Relaxed structures from a DFT study of antisite disorder in Ni2Al3 (P-3m1); long-range order parameter 0.75, where 1 is ordered and 0 random

They can include metastable forms, forms that only their symmetry keeps from distorting, and reference structures, such as a clean host or a free molecule. Many lattices were held, and may come from another functional. Learned potentials proposed many of the starting structures, and made any amorphous part.

A periodic cell (120 Al and 80 Ni atoms), relaxed in PBEsol with the lattice free:
200
Lattice="-6.0653 10.4928 4.8631 12.0944 6.9771 -0.0057 -2.0367 3.5366 -14.6917" pbc="T T T"
Al -2.011 3.54 -14.615
Al 3.978 6.985 -14.447
Ni 1.921 5.91 -14
Ni 8.108 9.37 -13.923
Al -0.038 4.773 -13.049
Al -2.079 8.208 -12.983
Al 6.068 8.237 -12.997
Al 1.796 8.254 -13.015
Al 7.884 11.844 -12.9
Al 4.282 11.748 -12.793
Al 2.317 6.119 -11.682
Al -2.068 5.911 -11.556
Al 3.936 9.213 -11.587
Al 7.989 9.42 -11.551
Al 2.007 12.643 -11.643
Al -3.955 9.514 -11.505
Al -0.163 9.474 -11.497
Ni 6.058 12.87 -11.535
Ni 1.897 8.252 -10.6
Ni -0.012 11.759 -10.562
Ni 3.999 18.687 -10.558
Al 0.277 4.615 -10.479
Ni -2.066 8.193 -10.53
Ni 6.01 8.235 -10.541
Ni 3.96 11.688 -10.477
Ni 8.091 11.672 -10.504
Ni -4.063 11.76 -10.535
Ni 6.005 15.247 -10.516
Al 1.827 15.046 -10.442
Ni -2.104 15.156 -10.448
Al 6.013 10.594 -10.061
Al 7.971 14 -10.014
Ni 3.937 7.065 -9.875
Ni -2.041 10.558 -9.871
Al -6.069 10.546 -9.814
Al 1.969 10.554 -9.81
Al 4.153 13.932 -9.781
Al 1.978 17.605 -9.784
Al -0.054 7.179 -9.696
Al 9.95 10.601 -9.61
Al -4.04 14.054 -9.586
Ni -0.121 14.062 -9.515
Ni 1.867 5.812 -9.203
Ni 4.016 9.425 -9.247
Ni -6.087 12.858 -9.156
Ni 2.033 12.914 -9.202
Ni -2.032 5.914 -9.135
Ni -4.078 9.338 -9.116
Ni 8.03 9.291 -9.111
Ni -0.018 9.458 -9.097
Ni -2.079 12.841 -9.102
Ni 6.072 12.804 -9.085
Ni 3.902 16.283 -9.134
Ni -0.008 16.417 -9.128
Al 2.208 8.202 -8.25
Al -3.859 11.529 -8.168
Al -0.047 11.879 -8.172
Al 4.001 18.629 -8.184
Al 5.727 8.234 -8.105
Al -2.079 8.367 -8.147
Al 4.088 11.502 -8.054
Al 7.91 11.629 -8.085
Al 6.098 15.162 -8.121
Al -0.117 4.89 -7.876
Ni -2.03 15.133 -7.923
Al 1.692 15.184 -7.92
Al 2.322 5.744 -6.888
Al -5.873 12.722 -6.88
Al -2.286 5.944 -6.791
Al -0.088 9.577 -6.786
Al 2.127 12.828 -6.803
Ni 3.921 9.383 -6.696
Al -2.124 12.892 -6.707
Al 5.977 12.878 -6.666
Al 3.973 16.085 -6.74
Al -0.429 16.555 -6.695
Al 0.035 2.207 -6.56
Al 6.127 6.046 -6.569
Al -4.08 9.395 -6.604
Al 7.946 9.36 -6.632
Al 2.151 8.194 -5.654
Ni 6.006 8.279 -5.659
Ni 4.001 11.823 -5.656
Ni 6.027 15.189 -5.667
Al -0.083 7.038 -5.647
Ni 10.104 7.955 -5.616
Ni -2.071 8.195 -5.641
Ni 0.067 11.737 -5.617
Ni -4.068 11.766 -5.629
Al 4.044 18.583 -5.606
Ni -0.051 4.675 -5.46
Ni 3.997 4.716 -5.523
Ni 8.118 11.667 -5.543
Ni 2.062 15.079 -5.543
Al -0.021 14.081 -5.417
Al -2.294 15.194 -5.351
Al 2.043 3.396 -5.06
Al 2.127 10.573 -5.057
Al 7.981 14.028 -5.062
Al 4.223 6.981 -4.867
Al -2.05 10.575 -4.898
Al 5.862 10.552 -4.915
Al 1.795 17.438 -4.916
Al 7.988 7.144 -4.817
Al 10.047 10.203 -4.827
Al 4.145 14.054 -4.752
Al -5.864 10.339 -4.655
Ni 0.096 9.267 -4.477
Al 1.881 5.879 -4.274
Al -6.014 12.81 -4.288
Ni 6.076 12.85 -4.253
Ni -1.854 12.86 -4.254
Ni 3.996 16.432 -4.33
Ni 0.057 2.319 -4.169
Al -1.958 5.815 -4.248
Ni -3.88 9.246 -4.161
Ni 3.931 9.229 -4.222
Ni 7.907 9.425 -4.21
Al 1.949 12.891 -4.202
Ni -0.146 16.301 -4.232
Ni 6.098 5.775 -4.142
Al -3.842 13.931 -3.65
Ni 10.113 7.965 -3.194
Al 6.011 8.198 -3.243
Ni -4.209 11.636 -3.171
Ni 3.805 11.654 -3.243
Al 1.888 15.334 -3.162
Al 4.108 4.538 -3.144
Al -1.743 8.35 -3.137
Al 0.009 11.342 -3.141
Al 7.797 11.646 -3.057
Al 6.331 15.086 -3.147
Al 3.796 18.535 -3.052
Al 0.02 4.408 -3.022
Al 1.772 8.43 -2.998
Al -1.333 14.728 -2.888
Al 5.426 12.922 -1.975
Al 8.388 9.216 -1.898
Al 3.95 9.53 -1.865
Al 4.117 16.082 -1.92
Al -0.12 2.055 -1.777
Al 6.096 5.64 -1.754
Al -3.833 9.545 -1.759
Al -2.144 12.306 -1.82
Al -2.027 5.84 -1.659
Al 2.061 5.857 -1.667
Ni -0.034 9.376 -1.712
Al 2.176 12.867 -1.635
Ni -0.005 11.704 -0.759
Ni -0.011 4.68 -0.705
Ni 4.04 4.661 -0.734
Ni 2.062 8.12 -0.692
Al 6.024 8.087 -0.673
Ni -1.987 8.182 -0.739
Ni -4.068 11.634 -0.655
Ni 6.024 15.131 -0.671
Ni 1.983 15.312 -0.743
Ni 10.103 8.126 -0.6
Ni 4.011 11.591 -0.635
Ni 8.033 11.704 -0.64
Al -3.958 7.078 -0.2
Al 1.916 10.423 -0.204
Ni 3.885 13.97 -0.158
Al 1.978 3.494 -0.122
Al -0.017 7.049 -0.122
Ni -1.984 10.481 -0.07
Al 6.062 10.52 -0.069
Al -0.016 13.992 -0.148
Al -2.006 3.517 -0.049
Al -5.983 10.522 0.029
Al 8.167 6.902 0.112
Al 3.92 6.939 0.219
Ni 8 9.277 0.502
Ni 6.04 5.882 0.65
Ni 4.084 9.281 0.604
Ni -2.016 12.826 0.634
Al 5.893 12.955 0.578
Al 3.999 16.212 0.605
Ni -0.007 2.343 0.707
Ni -2.028 5.847 0.746
Ni 1.901 5.829 0.719
Ni -4 9.332 0.679
Ni -0.024 9.317 0.711
Ni 1.904 12.704 0.741
Al 1.926 8.203 1.69
Al -2.013 8.26 1.671
Al -3.918 11.645 1.682
Al -0.161 11.55 1.653
Al 3.823 11.573 1.674
Al 1.979 14.942 1.683
Al 8.229 11.406 1.808
Al 6.21 15.266 1.783
Al 0.025 9.31 3.223
Al -3.947 9.379 3.167
Al -1.98 12.789 3.173
Al 1.726 12.764 3.17
Al 6.127 12.839 3.176
Al 4.012 16.431 3.2
Ni -4.028 11.646 4.123
Ni 2.003 15.111 4.131

A periodic cell (120 Al and 80 Ni atoms), relaxed in PBEsol with the lattice free:
200
Lattice="-6.0528 10.4823 4.8584 12.0752 6.9731 -0.005 -2.0321 3.5308 -14.672" pbc="T T T"
Al -2.012 3.532 -14.599
Al 3.971 6.982 -14.434
Ni 1.922 5.901 -13.975
Ni 8.089 9.362 -13.907
Al -0.034 4.758 -13.034
Al -2.076 8.194 -12.97
Al 6.052 8.231 -12.978
Al 1.803 8.254 -12.993
Al 7.863 11.83 -12.886
Al 4.27 11.74 -12.769
Al 2.299 6.106 -11.657
Al 3.937 9.211 -11.564
Al 1.998 12.643 -11.619
Al -2.073 5.897 -11.549
Al 7.973 9.414 -11.539
Al -3.95 9.496 -11.497
Al -0.168 9.463 -11.482
Ni 6.049 12.857 -11.52
Ni 1.903 8.246 -10.586
Al 0.252 4.618 -10.456
Ni -2.066 8.18 -10.524
Ni 6.001 8.229 -10.525
Ni -4.055 11.742 -10.53
Ni -0.012 11.737 -10.548
Ni 3.958 11.667 -10.458
Ni 8.084 11.655 -10.489
Ni 6.004 15.235 -10.506
Ni 3.99 18.669 -10.544
Al 1.837 15.039 -10.416
Ni -2.086 15.146 -10.427
Al 6.009 10.583 -10.044
Al 7.962 13.98 -10.002
Ni 3.934 7.065 -9.846
Al -6.058 10.531 -9.803
Ni -2.036 10.544 -9.846
Al 1.969 10.545 -9.808
Al 4.16 13.91 -9.799
Al 1.968 17.589 -9.764
Al -0.049 7.179 -9.701
Al 9.94 10.585 -9.564
Al -4.026 14.038 -9.594
Ni -0.113 14.038 -9.521
Ni 1.861 5.811 -9.192
Ni 4.019 9.419 -9.224
Ni 2.037 12.902 -9.189
Ni -2.006 5.899 -9.136
Ni -4.072 9.323 -9.108
Ni 8.029 9.27 -9.102
Ni -0.009 9.446 -9.083
Ni -6.073 12.84 -9.146
Ni -2.074 12.827 -9.09
Ni 6.069 12.788 -9.072
Ni 3.89 16.26 -9.117
Ni -0.01 16.392 -9.108
Al 2.201 8.216 -8.236
Al -3.867 11.52 -8.164
Al -0.054 11.854 -8.159
Al 3.994 18.609 -8.174
Al 5.73 8.223 -8.091
Al -2.073 8.351 -8.142
Al 7.889 11.604 -8.071
Al 6.083 15.142 -8.112
Al 4.086 11.49 -8.036
Ni -2.029 15.115 -7.903
Al 1.697 15.179 -7.901
Al -0.087 4.904 -7.849
Al 2.389 5.767 -6.901
Al -5.868 12.714 -6.871
Al -2.283 5.931 -6.794
Al -0.09 9.555 -6.767
Al 2.121 12.809 -6.798
Ni 3.925 9.368 -6.681
Al -2.144 12.881 -6.696
Al 5.972 12.865 -6.657
Al 3.972 16.076 -6.724
Al -0.441 16.546 -6.685
Al 0.049 2.207 -6.552
Al 6.107 6.032 -6.555
Al 7.946 9.336 -6.622
Al -4.072 9.38 -6.607
Ni 6.003 8.265 -5.651
Ni 6.017 15.174 -5.66
Al -0.076 7.023 -5.641
Ni 10.086 7.959 -5.605
Ni -2.066 8.176 -5.634
Al 2.15 8.192 -5.642
Ni -4.066 11.729 -5.632
Ni 0.069 11.712 -5.605
Ni 3.998 11.816 -5.647
Al 4.032 18.573 -5.597
Ni 4.005 4.706 -5.52
Ni 8.104 11.657 -5.543
Al -0.026 14.057 -5.455
Ni 2.059 15.059 -5.529
Ni -0.054 4.664 -5.443
Al -2.278 15.191 -5.322
Al 2.05 3.389 -5.06
Al 7.967 14.015 -5.058
Al 2.131 10.564 -5.039
Al 4.215 6.975 -4.856
Al 5.852 10.539 -4.915
Al -2.044 10.555 -4.896
Al 1.79 17.414 -4.909
Al 7.974 7.138 -4.808
Al 10.03 10.2 -4.82
Al 4.136 14.041 -4.744
Al -5.858 10.326 -4.65
Ni 0.104 9.245 -4.461
Al 1.88 5.861 -4.277
Al -5.976 12.798 -4.284
Ni -1.848 12.832 -4.251
Ni 6.065 12.836 -4.251
Ni 3.99 16.419 -4.319
Ni 0.059 2.324 -4.163
Al -1.956 5.816 -4.249
Ni -3.878 9.238 -4.162
Ni 3.928 9.223 -4.209
Ni 7.896 9.418 -4.205
Al 1.936 12.887 -4.193
Ni -0.143 16.27 -4.226
Ni 6.086 5.773 -4.132
Al -3.81 13.931 -3.618
Ni 10.086 7.967 -3.188
Al 6 8.195 -3.234
Ni -4.176 11.631 -3.171
Ni 3.805 11.663 -3.236
Al 1.89 15.324 -3.151
Al 4.103 4.533 -3.139
Al -1.753 8.352 -3.129
Al 0.014 11.313 -3.131
Al 7.793 11.635 -3.068
Al 6.31 15.073 -3.147
Al 0.01 4.405 -3.016
Al 1.784 8.411 -2.988
Al 3.818 18.526 -3.044
Al -1.259 14.649 -2.875
Al 5.448 12.897 -1.968
Al 8.368 9.218 -1.893
Al 3.946 9.545 -1.862
Al 4.114 16.08 -1.913
Al -0.123 2.05 -1.78
Al -3.848 9.535 -1.756
Al -2.132 12.263 -1.806
Al 6.075 5.646 -1.747
Al -2.032 5.838 -1.66
Al 2.046 5.844 -1.665
Ni -0.024 9.355 -1.715
Al 2.19 12.87 -1.629
Ni -0.018 4.676 -0.706
Ni 4.026 4.655 -0.728
Ni 2.052 8.117 -0.686
Al 6.012 8.089 -0.667
Ni -1.987 8.185 -0.738
Ni -0.003 11.685 -0.75
Ni 6.017 15.126 -0.672
Ni 1.988 15.299 -0.732
Ni 10.082 8.124 -0.603
Ni -4.059 11.618 -0.648
Ni 4.008 11.595 -0.629
Ni 8.01 11.7 -0.647
Al -3.948 7.074 -0.19
Al 1.917 10.422 -0.2
Al -2.009 3.512 -0.05
Al 1.971 3.487 -0.111
Al -0.022 7.046 -0.131
Al 6.045 10.514 -0.06
Al -0.005 13.973 -0.127
Ni 3.892 13.968 -0.133
Ni -1.983 10.47 -0.03
Al 8.15 6.902 0.106
Al -5.974 10.523 0.05
Al 3.906 6.932 0.198
Ni 7.98 9.271 0.504
Ni 4.074 9.276 0.608
Ni -2.003 12.815 0.642
Al 5.893 12.947 0.581
Al 3.992 16.212 0.608
Ni -0.012 2.336 0.7
Ni -2.025 5.835 0.741
Ni 1.895 5.823 0.721
Ni 6.025 5.885 0.653
Ni -4.002 9.321 0.681
Ni -0.016 9.309 0.708
Ni 1.913 12.703 0.744
Al 1.93 8.194 1.691
Al -2.007 8.256 1.667
Al -0.142 11.545 1.658
Al -3.899 11.629 1.684
Al 3.823 11.572 1.675
Al 1.971 14.944 1.689
Al 8.207 11.396 1.801
Al 6.189 15.252 1.781
Al 0.029 9.302 3.216
Al -3.947 9.362 3.159
Al -1.969 12.776 3.175
Al 1.736 12.764 3.169
Al 6.12 12.835 3.178
Al 4.006 16.423 3.196
Ni -4.022 11.632 4.115
Ni 1.994 15.105 4.13

A periodic cell (120 Al and 80 Ni atoms), relaxed in PBEsol with the lattice free:
200
Lattice="4.0142 -7.0059 9.7857 -12.0469 -6.9384 0.0503 6.0734 -10.4238 -9.7463" pbc="T T T"
Ni -1.929 -15.001 -9.179
Ni 3.986 -11.561 -9.018
Al -3.918 -15.423 -8.149
Al 4.016 -9.303 -8.016
Al -1.767 -12.891 -7.946
Al 1.779 -12.511 -7.786
Al -6.18 -15.017 -6.567
Ni -2.051 -15.029 -6.608
Al -4.003 -11.78 -6.599
Ni -0.059 -11.62 -6.551
Al -3.778 -18.871 -6.504
Al 4.053 -11.745 -6.522
Al 2.26 -15.181 -6.436
Al -3.907 -16.278 -5.707
Ni -6.006 -12.787 -5.556
Ni 6.14 -12.763 -5.588
Ni 4.014 -9.323 -5.575
Ni 0.018 -9.199 -5.555
Ni 0.12 -16.335 -5.532
Ni 2.061 -12.853 -5.514
Ni -2.046 -12.776 -5.509
Al -0.044 -13.966 -5.276
Al 1.944 -10.507 -5.085
Al -1.811 -10.534 -4.902
Al 0.026 -6.949 -4.86
Al -1.845 -17.46 -4.751
Al -3.99 -13.858 -4.756
Ni -6.045 -10.446 -4.801
Al 4.028 -6.988 -4.827
Ni 4.023 -13.972 -4.659
Al 5.964 -10.522 -4.71
Al 2.209 -17.46 -4.507
Ni 6.057 -15.264 -4.275
Ni -3.983 -18.518 -4.153
Ni -5.944 -15.116 -4.17
Ni -2.019 -15.124 -4.152
Ni -3.952 -11.531 -4.168
Ni -2.084 -8.193 -4.186
Ni 2.008 -8.152 -4.164
Ni 0.108 -18.618 -4.109
Ni 1.924 -15.076 -4.113
Ni 0.075 -11.723 -4.105
Ni -8.015 -11.621 -4.079
Ni 3.969 -11.607 -4.133
Al 5.948 -12.983 -3.234
Al 2.079 -12.854 -3.182
Al -5.988 -12.565 -3.157
Al 0.063 -9.322 -3.167
Al 3.948 -9.313 -3.181
Al -1.894 -5.914 -3.169
Al -1.968 -19.762 -3.106
Al -3.986 -16.257 -3.127
Al 0.014 -16.254 -3.136
Al -1.981 -12.766 -3.138
Al -7.79 -9.291 -3.139
Al 2.021 -5.872 -3.146
Ni 3.901 -16.121 -3.045
Al -4.098 -9.395 -3.026
Al 3.796 -18.285 -1.812
Al -6.138 -14.947 -1.759
Al 0.185 -4.388 -1.769
Al -4.073 -18.731 -1.739
Al 2.097 -15.34 -1.705
Al 5.794 -15.208 -1.721
Al -1.873 -15.021 -1.719
Al -8.081 -11.564 -1.673
Al -0.085 -11.565 -1.714
Al 4.158 -11.564 -1.748
Al -2.005 -8.309 -1.743
Al 2 -8.127 -1.707
Al -5.839 -8.045 -1.687
Al -1.855 -21.979 -1.598
Al -0.011 -18.575 -1.649
Al -3.974 -11.673 -1.64
Ni 4.047 -9.297 -0.751
Ni -2.045 -19.708 -0.681
Ni 1.952 -19.631 -0.663
Ni 0.012 -16.25 -0.687
Ni 8.028 -16.281 -0.706
Ni 5.985 -12.853 -0.712
Ni -2.004 -12.795 -0.652
Ni -6.002 -12.724 -0.667
Ni 0.009 -9.291 -0.686
Ni -8.047 -9.169 -0.712
Al -7.894 -6.718 -0.724
Ni 1.994 -5.804 -0.689
Al -4.015 -16.227 -0.594
Al 2.049 -12.84 -0.61
Ni -4.015 -9.322 -0.642
Ni -5.776 -5.753 -0.611
Al -1.937 -5.801 -0.565
Ni 3.993 -16.251 -0.491
Ni 0.047 -2.295 -0.543
Ni 0.016 -20.917 -0.282
Al 8.027 -13.967 -0.056
Al 10.019 -17.385 0.01
Al -7.99 -13.875 0.004
Al -2.011 -10.469 0.036
Al 6.039 -17.291 0.148
Al 5.941 -10.574 0.093
Al -6.072 -10.364 0.086
Al 2.009 -10.344 0.149
Al -1.874 -17.504 0.172
Al 2.012 -17.432 0.189
Al -0.109 -14.004 0.223
Al -9.972 -10.41 0.198
Al -4.042 -13.796 0.315
Al 0.127 -7.021 0.312
Al 4.106 -14.045 0.413
Al -4.082 -7.12 0.368
Al -1.882 -3.434 0.525
Ni 4.102 -18.682 0.562
Ni -3.991 -18.517 0.717
Ni -2.101 -15.176 0.73
Ni -5.965 -15.141 0.697
Ni 3.932 -11.682 0.713
Ni -7.998 -11.567 0.681
Ni 0.055 -11.647 0.717
Ni -1.989 -8.113 0.654
Ni 2.139 -8.1 0.674
Ni -6.205 -8.04 0.707
Ni 0.059 -4.682 0.718
Ni -2.061 -22.04 0.775
Ni 0.075 -18.682 0.806
Ni 1.972 -15.053 0.753
Ni 6.111 -15.076 0.783
Ni -4.038 -11.54 0.782
Al -9.661 -7.826 0.774
Al -4.167 -4.603 0.76
Al -1.95 -19.817 1.723
Al 0.021 -16.315 1.716
Al 4.13 -9.306 1.662
Al 6.159 -12.777 1.767
Al -1.972 -12.696 1.78
Al -6.177 -12.607 1.835
Al -4.048 -9.359 1.798
Ni -8.046 -9.317 1.784
Al -0.181 -9.341 1.752
Ni -2.14 -5.773 1.781
Al 2.175 -5.695 1.801
Al 0.095 -2.127 1.765
Al 4.05 -16.553 1.89
Al -4.017 -16.347 1.901
Al 1.951 -12.745 1.9
Al -6.482 -5.846 1.858
Al 2.003 -8.417 2.944
Ni -8.063 -11.377 3.095
Al -6.133 -8.211 3.144
Al -0.822 -4.211 3.087
Al 2.125 -15.054 3.185
Al 6.037 -15.082 3.199
Al -5.853 -14.978 3.152
Al -2.132 -15.011 3.195
Al -3.993 -11.664 3.184
Al 4.065 -11.712 3.175
Al 0.014 -11.544 3.247
Al -2.192 -7.99 3.165
Al -3.881 -18.572 3.31
Al 0.169 -6.578 3.471
Al 3.654 -6.482 3.994
Ni 2.017 -12.756 4.247
Ni 6.056 -12.756 4.207
Ni -1.983 -12.731 4.208
Ni -4.043 -9.263 4.208
Ni 0.08 -9.099 4.173
Al -0.099 -16.337 4.287
Ni -4.032 -16.242 4.265
Ni -6.054 -12.819 4.255
Ni -8.015 -9.333 4.327
Ni -1.965 -5.887 4.323
Al 4.072 -9.179 4.38
Al 2.031 -3.825 4.564
Al -6.05 -10.512 4.701
Al -3.998 -13.912 4.962
Al -1.934 -10.191 5.034
Al -0.005 -13.831 5.083
Al -5.946 -17.428 5.308
Al 1.935 -10.515 5.336
Ni -3.932 -11.54 5.49
Al 1.82 -7.951 5.511
Ni -1.944 -15.079 5.622
Ni -6.063 -15.047 5.561
Ni -0.09 -11.587 5.593
Ni 4.027 -11.648 5.593
Ni -7.958 -11.682 5.707
Al -0.769 -7.331 5.85
Al -7.897 -13.917 6.684
Al -2.166 -12.677 6.694
Al -5.699 -12.541 6.718
Al -4.211 -9.534 6.705
Ni 0.122 -9.335 6.735
Ni 3.859 -9.325 6.7
Al 1.927 -5.494 6.658
Al -6.086 -15.422 7.939
Al 0.021 -11.611 7.88
Ni -4.004 -11.573 8.017
Al 2.126 -8.234 8.07
Ni -6.081 -12.914 9.109
Al 0.017 -9.27 9.095
Al -2.243 -10.47 9.249

A periodic cell (120 Al and 80 Ni atoms), relaxed in PBEsol with the lattice free:
200
Lattice="4.0247 -6.9557 9.7562 10.0426 -3.492 -9.7585 10.0863 10.5003 4.9159" pbc="T T T"
Al 11.953 -2.196 -8.014
Al 11.856 -4.527 -6.554
Ni 10.144 -1.14 -6.578
Ni 12.087 -2.275 -5.573
Ni 7.964 -2.241 -5.568
Ni 14.082 1.151 -5.586
Al 11.992 0.073 -5.111
Ni 10.046 -3.339 -5.008
Al 16.037 -0.01 -4.794
Al 17.977 3.394 -4.757
Al 11.957 -6.786 -4.627
Ni 12.164 -4.442 -4.189
Ni 13.989 -1.172 -4.207
Ni 10.004 -1.058 -4.182
Ni 12.091 2.413 -4.189
Al 17.741 6.046 -4.177
Ni 6.078 -1.146 -4.144
Ni 15.99 2.276 -4.144
Al 10.102 -4.996 -3.299
Al 14.091 -5.739 -3.213
Al 8.211 -2.394 -3.217
Al 15.992 -2.346 -3.199
Al 13.901 1.136 -3.202
Al 18.084 1.14 -3.191
Al 10.152 1.241 -3.214
Al 15.625 4.466 -3.187
Ni 11.986 -2.195 -3.145
Al 20.131 4.693 -3.061
Ni 8.093 0.004 -2.577
Al 7.809 -4.572 -1.772
Al 12.334 -4.252 -1.816
Al 6.039 -1.223 -1.805
Al 13.921 -1.2 -1.767
Al 15.922 2.008 -1.758
Al 16.005 -4.575 -1.74
Al 10.233 -1.178 -1.732
Al 17.909 -1.19 -1.712
Al 8.049 2.352 -1.69
Al 12.036 2.363 -1.717
Ni 14.309 5.7 -1.613
Al 18.457 6.144 -1.599
Al 10.081 -5.549 -0.75
Ni 10.092 1.187 -0.758
Ni 14.07 -5.703 -0.723
Ni 15.973 -2.324 -0.727
Ni 6.029 1.102 -0.679
Ni 13.958 1.155 -0.725
Al 16.456 4.523 -0.74
Ni 12.059 4.684 -0.673
Ni 4.07 -2.278 -0.62
Ni 8.015 -2.279 -0.625
Ni 12.04 -2.257 -0.604
Ni 20.008 4.618 -0.642
Al 18.085 1.209 -0.408
Ni 16.057 0.043 -0.22
Al 14.078 -10.293 -0.072
Al 12.165 -6.954 -0.096
Al 3.865 0.092 -0.107
Al 8.115 0.087 -0.089
Al 14.055 3.534 -0.1
Al 6.038 -3.599 -0.015
Al 6.011 3.493 0.041
Al 10.066 3.514 -0.008
Al 12.057 6.994 0.047
Al 16.044 7.018 0.074
Al 13.961 -3.448 0.327
Al 12.093 -0.032 0.283
Ni 20.266 2.221 0.533
Ni 14.133 -8.034 0.616
Ni 8.171 -4.66 0.627
Ni 11.966 -4.74 0.61
Ni 16.045 -4.625 0.618
Al 10.139 -3.262 0.552
Ni 14.178 -1.11 0.646
Ni 16.171 2.446 0.625
Ni 1.891 -1.17 0.653
Ni 17.972 -1.189 0.667
Al 5.955 -1.134 0.731
Ni 9.996 -1.008 0.747
Al 20.075 -0.119 0.69
Ni 12.081 2.343 0.717
Ni 3.981 2.355 0.733
Ni 8.025 2.365 0.721
Ni 10.063 5.806 0.731
Ni 17.992 5.83 0.727
Ni 14.064 5.842 0.779
Al 18.328 3.5 0.992
Al 14.305 1.181 1.649
Al 10.026 1.259 1.655
Al 8.059 4.666 1.7
Al 12.091 4.654 1.715
Al 14.301 -5.914 1.818
Al 17.925 -5.673 1.758
Al 16.061 -2.484 1.766
Al 19.77 -2.502 1.8
Al 3.909 -2.29 1.84
Ni 12.138 -2.327 1.771
Al 5.987 1.216 1.781
Al 15.915 4.655 1.812
Al 14.112 8.146 1.761
Al 12.39 -8.97 1.888
Al 10.138 -5.888 1.877
Al 8.002 -2.124 1.882
Ni 18.381 1.204 1.947
Al 20.173 2.534 2.934
Al 8.065 -4.603 3.003
Al 12.145 -4.442 3.019
Al 13.91 -1.134 2.986
Al 17.726 -0.885 2.987
Ni 16.088 -4.612 3.118
Al 10.331 -1.364 3.087
Ni 5.994 -1.097 3.073
Al 16.321 2.299 3.121
Al 4.016 2.405 3.141
Al 7.917 2.443 3.135
Al 12.235 2.357 3.105
Al 10.071 5.774 3.086
Al 12.168 9.316 3.112
Al 9.961 -8.274 3.222
Al 6.067 5.691 3.175
Al 14.035 5.877 3.219
Al 20.003 -0.006 3.771
Ni 13.968 -5.834 4.153
Ni 6.176 -5.676 4.177
Ni 3.828 -2.314 4.16
Ni 20.19 -2.335 4.181
Ni 16.037 -2.161 4.237
Ni 14.111 1.131 4.177
Al 10.029 1.175 4.229
Ni 6.028 1.263 4.169
Ni 8.054 4.65 4.161
Ni 16.084 4.639 4.201
Ni 12.082 4.67 4.154
Al 10.12 8.14 4.153
Ni 8.169 -2.455 4.256
Ni 12.218 -2.299 4.338
Ni 22.056 1.207 4.307
Al 14.224 -3.616 4.401
Al 5.912 -3.233 4.362
Ni 18.167 1.309 4.405
Al 18.022 -3.458 4.452
Al 11.975 -6.893 4.623
Al 7.853 -0.122 4.645
Al 4.089 0.01 4.623
Al 10.181 -3.52 4.835
Al 14.1 3.484 4.849
Al 8.076 -7.04 4.864
Al 16.166 0.129 4.855
Al 12.133 0.007 5.024
Al 18.048 3.548 5.002
Al 10.062 3.644 4.987
Al 12.213 6.955 5.056
Ni 18.215 -1.093 5.351
Ni 3.946 -4.556 5.542
Ni 10.039 -1.05 5.528
Ni 10.058 5.975 5.548
Ni 12.115 -4.652 5.587
Al 7.836 -4.533 5.574
Al 14.216 -1.348 5.599
Ni 5.987 -1.156 5.584
Al 20.128 1.961 5.576
Ni 8.086 2.305 5.565
Ni 12.011 2.324 5.557
Ni 16.085 2.363 5.664
Ni 14.136 5.797 5.653
Al 5.657 -5.979 6.524
Al 10.059 -5.786 6.505
Al 12.11 4.629 6.542
Al 14.151 1.266 6.635
Al 16.116 4.676 6.626
Al 11.943 -2.37 6.674
Al 16.599 -2.278 6.714
Al 8.046 -2.062 6.651
Al 17.939 0.817 6.803
Al 9.951 1.199 6.759
Al 4.064 -4.462 8.005
Al 12.088 2.144 8.011
Al 10.03 5.918 7.966
Al 8.078 -4.591 8.11
Al 10.109 -1.081 8.1
Al 14.072 -1.087 8.146
Al 16.048 2.454 8.136
Al 14.152 5.773 8.066
Ni 5.995 -5.728 8.95
Ni 8.071 -2.28 9.045
Ni 12.057 -2.283 9.057
Ni 10.052 1.237 9.143
Ni 14.089 1.209 9.079
Ni 18.086 1.181 9.115
Al 12.076 4.594 9.152
Al 8.003 0.021 9.643
Al 6.067 -3.416 9.667
Ni 14.169 3.575 9.688
Al 12.09 0.077 10.002
Ni 12.167 2.433 10.361
Ni 10.03 -1.154 10.495
Ni 16.133 2.324 10.495
Ni 14.119 1.189 11.564
Al 12.357 4.561 11.663
Al 12.072 2.007 12.643
